Relaxed surfaces of CsB4O6 (R-3c)

Miller indices refer to the conventional cell with roughly a = 6.8 Å, c = 43.0 Å. A slab's termination, or an adsorbate's site, needn't be the most stable one. Unless it was free, the lattice is the bulk crystal's, which may come from another functional.

A (1 0 -1 10) slab (48 B, 12 Cs and 72 O atoms), relaxed in r2SCAN:
132
Lattice="6.806 0 0 0 24.3284 0 0 0 26.4773" pbc="T T F"
O 2.042 1.328 8.673
O 6.518 1.759 8.715
O 1.361 13.492 8.673
O 3.69 13.924 8.715
O 4.198 2.177 8.9
O 6.011 14.341 8.9
O 3.817 7.869 9.074
O 6.392 20.033 9.074
B 0.991 2.006 9.163
B 2.412 14.171 9.163
B 3.27 1.259 9.326
B 5.477 2.408 9.318
B 0.133 13.423 9.326
B 4.732 14.572 9.318
Cs 6.693 7.807 9.453
B 3.557 9.06 9.513
Cs 3.516 19.972 9.453
B 6.652 21.225 9.513
Cs 3.292 5.181 9.686
O 2.239 9.547 9.706
Cs 0.111 17.345 9.686
O 1.164 21.712 9.706
O 4.582 9.986 9.892
O 5.627 22.15 9.892
O 1.207 3.012 10.088
O 2.196 15.176 10.088
O 5.688 3.41 10.243
B 1.934 10.786 10.218
O 4.521 15.574 10.243
B 1.469 22.95 10.218
O 0.635 11.062 10.443
B 4.319 11.228 10.41
O 2.768 23.227 10.443
B 5.89 23.392 10.41
B 3.505 0.164 10.645
B 0.177 3.793 10.618
O 2.983 11.634 10.558
B 6.704 12.328 10.645
B 3.226 15.958 10.618
O 0.42 23.798 10.558
O 5.261 12.059 10.895
O 4.948 24.223 10.895
O 0.488 4.869 11.323
O 2.915 17.034 11.323
O 2.934 0.809 11.888
O 0.469 12.973 11.888
O 5.313 5.997 12.078
O 4.896 18.161 12.078
O 3.021 6.425 12.347
O 0.382 18.59 12.347
B 6.73 5.694 12.462
O 0.686 6.995 12.452
B 3.479 17.859 12.462
O 2.717 19.159 12.452
B 3.245 1.91 12.586
B 4.352 6.738 12.632
B 0.158 14.074 12.586
B 5.857 18.902 12.632
B 1.966 7.207 12.781
B 1.437 19.372 12.781
O 4.54 2.24 12.934
O 5.669 14.404 12.934
O 2.217 2.72 13.057
O 1.186 14.884 13.057
Cs 6.642 9.965 13.18
Cs 3.567 22.129 13.18
Cs 0.164 0.612 13.297
Cs 3.239 12.776 13.297
O 4.589 7.857 13.42
O 5.62 20.021 13.42
O 2.266 8.336 13.544
O 1.137 20.501 13.544
B 4.84 3.369 13.697
B 5.369 15.533 13.697
B 2.454 3.839 13.845
B 0.949 16.003 13.845
B 3.561 8.667 13.891
B 6.648 20.831 13.891
O 6.12 3.582 14.025
B 0.076 4.882 14.015
O 4.089 15.746 14.025
B 3.327 17.047 14.015
O 3.785 4.151 14.13
O 6.424 16.315 14.13
O 1.493 4.58 14.4
O 1.91 16.744 14.4
O 3.872 9.768 14.589
O 6.337 21.932 14.589
O 6.318 5.707 15.154
O 3.891 17.872 15.154
O 1.858 10.682 15.582
O 1.545 22.846 15.582
B 3.301 10.413 15.832
B 0.102 22.577 15.832
B 6.629 6.783 15.86
O 6.386 11.107 15.92
B 3.58 18.947 15.86
O 3.823 23.271 15.92
O 4.038 11.678 16.035
O 6.171 23.843 16.035
B 0.916 11.513 16.068
B 2.487 23.677 16.068
O 1.118 7.167 16.234
O 2.285 19.331 16.234
B 5.337 11.955 16.259
B 4.872 24.119 16.259
O 5.599 7.564 16.39
O 4.61 19.729 16.39
O 2.224 0.591 16.586
O 1.179 12.755 16.586
O 4.567 1.029 16.771
Cs 3.514 5.395 16.791
O 5.642 13.194 16.771
Cs 6.695 17.56 16.791
B 3.249 1.516 16.965
Cs 0.113 2.769 17.025
B 0.154 13.68 16.965
Cs 3.29 14.934 17.025
B 1.329 8.169 17.16
B 3.536 9.318 17.151
B 2.074 20.333 17.16
B 6.673 21.482 17.151
B 5.815 8.57 17.314
B 4.394 20.734 17.314
O 2.989 2.708 17.404
O 0.414 14.872 17.404
O 2.608 8.399 17.577
O 0.795 20.564 17.577
O 0.287 8.817 17.762
O 4.764 9.249 17.805
O 3.116 20.981 17.762
O 5.445 21.413 17.805

A (0001) slab (16 B, 4 Cs and 24 O atoms), relaxed in r2SCAN:
44
Lattice="6.806 0 0 -3.403 5.8941 0 0 0 29.1274" pbc="T T F"
Cs 0 0 8.319
O 4.026 0.707 9.546
O 2.002 2.054 9.546
O 4.181 3.133 9.546
O -0.282 2.586 9.627
B 1.058 2.992 9.634
B -1.341 3.482 9.634
O 1.304 4.357 9.627
O -1.023 4.845 9.627
B 0.283 5.315 9.634
B 3.403 1.965 10.095
B 3.403 1.965 11.845
B 1.338 0.447 12.316
B 5.75 0.935 12.316
O 0.281 1.344 12.32
B 3.121 4.512 12.316
O -2.379 4.979 12.32
O 2.099 5.465 12.32
O 2.621 0.804 12.414
O 4.799 1.868 12.414
O 2.789 3.222 12.414
Cs 0 3.929 13.762
Cs 3.403 1.965 15.365
O -0.614 2.672 16.713
O 1.396 4.026 16.713
O -0.782 5.09 16.713
O 5.502 0.429 16.808
O 1.024 0.915 16.808
B -0.282 1.382 16.811
O 3.684 4.55 16.808
B 2.347 4.959 16.811
B -2.065 5.447 16.811
B 0 3.929 17.283
B 0 3.929 19.033
B 3.686 0.579 19.493
O 2.38 1.049 19.5
O 4.707 1.537 19.5
B 2.062 2.413 19.493
B 4.461 2.902 19.493
O 3.121 3.308 19.5
O 0.778 2.761 19.581
O -1.401 3.84 19.581
O 0.623 5.187 19.581
Cs 0 0 20.808

A (01-12) slab (32 B, 8 Cs and 48 O atoms), relaxed in r2SCAN:
88
Lattice="6.806 0 0 0 14.8761 0 0 0 27.2885" pbc="T T F"
O 5.329 0.757 8.331
O 4.88 8.195 8.331
O 2.975 0.666 8.724
Cs 6.655 4.211 8.723
O 0.428 8.104 8.724
Cs 3.554 11.649 8.723
B 6.435 0.111 8.845
B 3.774 7.549 8.845
O 3.826 6.191 9.014
O 6.383 13.629 9.014
B 4.265 0.775 9.191
O 0.69 0.873 9.225
B 5.944 8.213 9.191
O 2.713 8.311 9.225
B 1.974 0.655 9.654
B 1.429 8.093 9.654
B 3.541 5.521 10.188
B 6.668 12.959 10.188
O 4.535 0.608 10.539
O 2.243 5.267 10.539
O 5.674 8.046 10.539
O 1.16 12.705 10.539
O 2.216 0.508 10.997
O 1.187 7.946 10.997
O 4.586 5.311 11.055
O 5.622 12.749 11.055
B 3.527 0.395 11.481
B 6.682 7.833 11.481
B 1.943 4.885 11.856
B 1.46 12.323 11.856
O 0.663 4.692 12.179
O 2.74 12.13 12.179
B 4.342 4.881 12.357
B 5.867 12.319 12.357
Cs 6.636 1.71 12.472
Cs 3.573 9.148 12.472
O 3.007 4.698 12.724
O 0.396 12.136 12.724
O 3.859 0.192 12.751
O 6.35 7.63 12.751
O 5.296 4.592 13.241
O 4.913 12.03 13.241
B 6.721 5.033 13.44
B 3.488 12.471 13.44
B 0.085 6.73 13.848
B 3.318 14.168 13.848
O 1.51 7.171 14.047
O 1.893 14.609 14.047
O 0.456 4.132 14.537
O 2.947 11.57 14.537
O 3.799 7.064 14.565
O 6.41 14.502 14.565
Cs 3.233 2.614 14.817
Cs 0.17 10.052 14.817
B 2.464 6.881 14.931
B 0.939 14.32 14.931
O 6.143 7.07 15.11
O 4.066 14.508 15.11
B 4.863 6.877 15.432
B 5.346 14.315 15.432
B 0.124 3.929 15.808
B 3.279 11.367 15.808
O 2.219 6.451 16.234
O 1.183 13.889 16.234
O 5.619 3.817 16.291
O 4.59 11.255 16.291
O 1.132 3.716 16.749
O 4.563 6.496 16.749
O 2.271 11.154 16.749
O 5.646 13.934 16.749
B 3.265 6.241 17.1
B 0.138 13.679 17.1
B 5.377 3.669 17.634
B 4.832 11.108 17.634
B 0.862 3.549 18.098
O 4.093 3.451 18.064
O 6.116 10.889 18.064
B 2.541 10.987 18.098
O 2.98 5.571 18.274
O 0.423 13.009 18.274
B 3.032 4.213 18.444
B 0.371 11.651 18.444
Cs 3.252 0.113 18.565
O 6.378 3.659 18.564
Cs 0.151 7.551 18.565
O 3.831 11.097 18.564
O 1.926 3.568 18.958
O 1.477 11.006 18.958
